Relaxed crystal structures

Tm2SnTe (I41/amd), relaxed in r2SCAN+rVV10:
{"group": "I4_1/amd", "origin": 2, "cell": {"a": 6.086, "c": 12.244}, "sites": [["Tm", "8e", 0, 0.25, 0.1194], ["Sn", "4a", 0, 0.75, 0.125], ["Te", "4b", 0, 0.25, 0.375]]}
